Relaxed structures from a DFT study of these cases:
- Ta in place of one Mo atom in the top plane of the Mo(100) surface
- Ta in place of one Mo atom 1.4 Å below the Mo(100) surface
- Ta in place of one Mo atom 3.0 Å below the Mo(100) surface
- Ta in place of one Mo atom 4.6 Å below the Mo(100) surface

They can include metastable forms, forms that only their symmetry keeps from distorting, and reference structures, such as a clean host or a free molecule. Many lattices were held, and may come from another functional. Learned potentials proposed many of the starting structures, and made any amorphous part.

A slab (55 Mo and 1 Ta atoms), relaxed in rev-vdW-DF2 with the first 16 atoms held:
56
Lattice="8.9059 0 0 0 8.9059 0 0 0 22.9" pbc="T T F"
Mo 2.227 0 5.5
Mo 6.679 0 5.5
Mo 0 2.227 5.5
Mo 4.453 2.227 5.5
Mo 2.227 4.453 5.5
Mo 6.679 4.453 5.5
Mo 0 6.679 5.5
Mo 4.453 6.679 5.5
Mo 0 0 7.074
Mo 4.453 0 7.074
Mo 2.227 2.227 7.074
Mo 6.679 2.227 7.074
Mo 0 4.453 7.074
Mo 4.453 4.453 7.074
Mo 2.227 6.679 7.074
Mo 6.679 6.679 7.074
Mo 2.226 0.001 8.625
Mo 6.68 0.001 8.625
Mo 0 2.225 8.624
Mo 4.453 2.225 8.629
Mo 2.227 4.455 8.627
Mo 6.678 4.456 8.627
Mo 0 6.677 8.631
Mo 4.453 6.678 8.63
Mo 2.227 2.226 10.209
Mo 6.679 2.226 10.209
Mo 0 4.451 10.212
Mo 4.453 4.453 10.202
Mo 2.227 6.678 10.205
Mo 6.679 6.678 10.205
Mo 0 8.902 10.214
Mo 4.453 8.904 10.203
Mo 2.222 0.007 11.774
Mo 6.684 0.007 11.774
Mo 0 2.22 11.772
Mo 4.453 2.226 11.786
Mo 2.226 4.457 11.777
Mo 6.68 4.457 11.777
Mo 0 6.673 11.791
Mo 4.453 6.673 11.79
Mo 4.453 8.884 13.346
Mo 2.219 2.243 13.366
Mo 6.687 2.244 13.365
Mo 0 4.418 13.369
Mo 4.453 4.423 13.359
Mo 2.223 6.698 13.36
Mo 6.683 6.698 13.361
Mo 0 8.886 13.385
Mo 2.255 0.227 14.809
Mo 6.65 0.226 14.809
Mo 0 2.032 14.801
Mo 4.453 2.004 14.816
Mo 2.224 4.671 14.807
Mo 6.683 4.671 14.807
Mo 0.001 6.446 14.814
Ta 4.453 6.514 14.904

A slab (55 Mo and 1 Ta atoms), relaxed in rev-vdW-DF2 with the first 16 atoms held:
56
Lattice="8.9059 0 0 0 8.9059 0 0 0 22.9" pbc="T T F"
Mo 2.227 0 5.5
Mo 6.679 0 5.5
Mo 0 2.227 5.5
Mo 4.453 2.227 5.5
Mo 2.227 4.453 5.5
Mo 6.679 4.453 5.5
Mo 0 6.679 5.5
Mo 4.453 6.679 5.5
Mo 0 0 7.074
Mo 4.453 0 7.074
Mo 2.227 2.227 7.074
Mo 6.679 2.227 7.074
Mo 0 4.453 7.074
Mo 4.453 4.453 7.074
Mo 2.227 6.679 7.074
Mo 6.679 6.679 7.074
Mo 2.228 0.001 8.622
Mo 6.682 0.001 8.626
Mo 4.45 2.227 8.62
Mo 8.905 2.227 8.625
Mo 2.228 4.452 8.622
Mo 6.682 4.452 8.626
Mo -0.001 6.679 8.627
Mo 4.452 6.679 8.624
Mo 2.224 2.226 10.213
Mo 6.678 2.226 10.212
Mo -0.001 4.454 10.212
Mo 4.455 4.455 10.209
Mo 2.226 6.679 10.211
Mo 6.681 6.679 10.209
Mo -0.001 8.904 10.212
Mo 4.455 8.904 10.209
Mo 4.453 2.226 11.759
Mo 8.891 2.226 11.778
Mo 2.233 4.463 11.768
Mo 6.687 4.455 11.779
Mo 4.453 6.68 11.775
Mo 8.9 6.68 11.783
Mo 2.233 8.896 11.768
Mo 6.687 8.904 11.779
Mo 4.477 0.01 13.372
Ta 2.201 2.226 13.394
Mo 6.649 2.226 13.366
Mo 4.477 4.443 13.372
Mo 0.025 4.459 13.376
Mo 2.218 6.68 13.361
Mo 6.656 6.679 13.371
Mo 0.026 8.899 13.377
Mo 4.344 2.227 14.815
Mo 8.638 2.227 14.838
Mo 2.455 4.528 14.829
Mo 6.909 4.475 14.818
Mo 4.275 6.679 14.809
Mo 8.68 6.679 14.821
Mo 2.454 8.831 14.829
Mo 6.909 8.884 14.818

A slab (55 Mo and 1 Ta atoms), relaxed in rev-vdW-DF2 with the first 16 atoms held:
56
Lattice="8.9059 0 0 0 8.9059 0 0 0 22.9" pbc="T T F"
Mo 2.227 0 5.5
Mo 6.679 0 5.5
Mo 0 2.227 5.5
Mo 4.453 2.227 5.5
Mo 2.227 4.453 5.5
Mo 6.679 4.453 5.5
Mo 0 6.679 5.5
Mo 4.453 6.679 5.5
Mo 0 0 7.074
Mo 4.453 0 7.074
Mo 2.227 2.227 7.074
Mo 6.679 2.227 7.074
Mo 0 4.453 7.074
Mo 4.453 4.453 7.074
Mo 2.227 6.679 7.074
Mo 6.679 6.679 7.074
Mo 2.227 0 8.626
Mo 6.682 0 8.633
Mo 0 2.224 8.626
Mo 4.449 2.224 8.627
Mo 2.228 4.453 8.633
Mo 6.681 4.453 8.63
Mo 0 6.682 8.626
Mo 4.449 6.682 8.627
Mo 0.006 0 10.214
Mo 4.448 0 10.215
Mo 2.226 2.221 10.213
Mo 6.679 2.207 10.202
Mo 0.021 4.453 10.202
Mo 4.434 4.453 10.199
Mo 2.226 6.685 10.213
Mo 6.679 6.699 10.202
Mo 2.229 0 11.78
Mo 6.684 0 11.786
Mo 4.448 2.225 11.783
Mo 8.902 2.225 11.782
Mo 2.233 4.453 11.785
Ta 6.687 4.453 11.789
Mo 4.448 6.681 11.783
Mo 8.902 6.681 11.782
Mo 0.024 0 13.38
Mo 4.467 0 13.379
Mo 2.205 2.222 13.377
Mo 6.662 2.211 13.393
Mo 0.036 4.453 13.392
Mo 4.457 4.453 13.388
Mo 2.205 6.684 13.377
Mo 6.662 6.695 13.393
Mo 2.43 0 14.814
Mo 6.891 0 14.825
Mo 4.234 2.226 14.819
Mo 8.711 2.221 14.82
Mo 2.423 4.453 14.82
Mo 6.896 4.453 14.821
Mo 4.235 6.681 14.819
Mo 8.711 6.686 14.821

A slab (55 Mo and 1 Ta atoms), relaxed in rev-vdW-DF2 with the first 16 atoms held:
56
Lattice="8.9059 0 0 0 8.9059 0 0 0 22.9" pbc="T T F"
Mo 2.227 0 5.5
Mo 6.679 0 5.5
Mo 0 2.227 5.5
Mo 4.453 2.227 5.5
Mo 2.227 4.453 5.5
Mo 6.679 4.453 5.5
Mo 0 6.679 5.5
Mo 4.453 6.679 5.5
Mo 0 0 7.074
Mo 4.453 0 7.074
Mo 2.227 2.227 7.074
Mo 6.679 2.227 7.074
Mo 0 4.453 7.074
Mo 4.453 4.453 7.074
Mo 2.227 6.679 7.074
Mo 6.679 6.679 7.074
Mo 2.243 0 8.623
Mo 6.666 0 8.621
Mo 4.451 2.231 8.628
Mo 8.904 2.242 8.622
Mo 2.232 4.453 8.629
Mo 6.677 4.453 8.628
Mo 4.451 6.675 8.628
Mo 8.904 6.664 8.622
Ta 0 0 10.221
Mo 4.454 0 10.217
Mo 2.229 2.23 10.217
Mo 6.675 2.23 10.218
Mo 0 4.453 10.217
Mo 4.454 4.453 10.217
Mo 2.229 6.676 10.217
Mo 6.675 6.676 10.218
Mo 2.251 0 11.794
Mo 6.667 0 11.795
Mo 4.447 2.232 11.784
Mo 8.902 2.245 11.796
Mo 2.236 4.453 11.784
Mo 6.678 4.453 11.785
Mo 4.447 6.674 11.784
Mo 8.902 6.66 11.796
Mo 0.023 0 13.384
Mo 4.473 0 13.378
Mo 2.205 2.228 13.384
Mo 6.653 2.228 13.382
Mo 0.023 4.453 13.381
Mo 4.474 4.453 13.38
Mo 2.205 6.678 13.384
Mo 6.653 6.678 13.382
Mo 2.447 0 14.827
Mo 6.908 0 14.827
Mo 4.238 2.225 14.819
Mo 8.68 2.225 14.827
Mo 2.441 4.453 14.818
Mo 6.895 4.452 14.82
Mo 4.238 6.681 14.819
Mo 8.68 6.68 14.827
